Relaxed surfaces of AlTa7N8 (Fm-3m)

Miller indices refer to the conventional cell with roughly a = 8.8 Å. A slab's termination, or an adsorbate's site, needn't be the most stable one. Unless it was free, the lattice is the bulk crystal's, which may come from another functional.

A (100) slab (3 Al, 24 N and 21 Ta atoms), relaxed in r2SCAN with the first 16 atoms held:
48
Lattice="6.1671 0 0 0 6.1671 0 0 0 25.9894" pbc="T T F"
N 3.084 3.084 11.811
N 3.084 0 11.998
Ta 1.542 1.542 11.998
Ta 4.625 1.542 11.998
N 0 3.084 11.998
Ta 1.542 4.625 11.998
Ta 4.625 4.625 11.998
N 0 0 12.186
Al 0 0 14.179
Ta 3.084 0 14.179
N 1.409 1.409 14.179
N 4.758 1.409 14.179
Ta 0 3.084 14.179
Ta 3.084 3.084 14.179
N 1.409 4.758 14.179
N 4.758 4.758 14.179
N 0 0 6.873
N 3.084 0 7.475
N 0 3.084 7.475
Ta 1.42 1.42 7.727
Ta 4.747 1.42 7.727
Ta 1.42 4.747 7.727
Ta 4.747 4.747 7.727
N 3.084 3.084 7.765
Ta 3.084 0 9.726
Ta 0 3.084 9.726
Al 3.084 3.084 9.718
N 1.675 1.675 9.818
N 4.492 1.675 9.818
N 1.675 4.492 9.818
N 4.492 4.492 9.818
Ta 0 0 9.869
N 0 0 16.127
N 3.084 0 16.329
N 0 3.084 16.329
Ta 1.549 1.549 16.418
Ta 4.619 1.549 16.418
Ta 1.549 4.619 16.418
Ta 4.619 4.619 16.418
N 3.084 3.084 16.624
Ta 0 0 18.335
Ta 3.084 0 18.388
Ta 0 3.084 18.388
Al 3.084 3.084 18.62
N 1.626 1.626 18.693
N 4.541 1.626 18.693
N 1.626 4.541 18.693
N 4.541 4.541 18.693
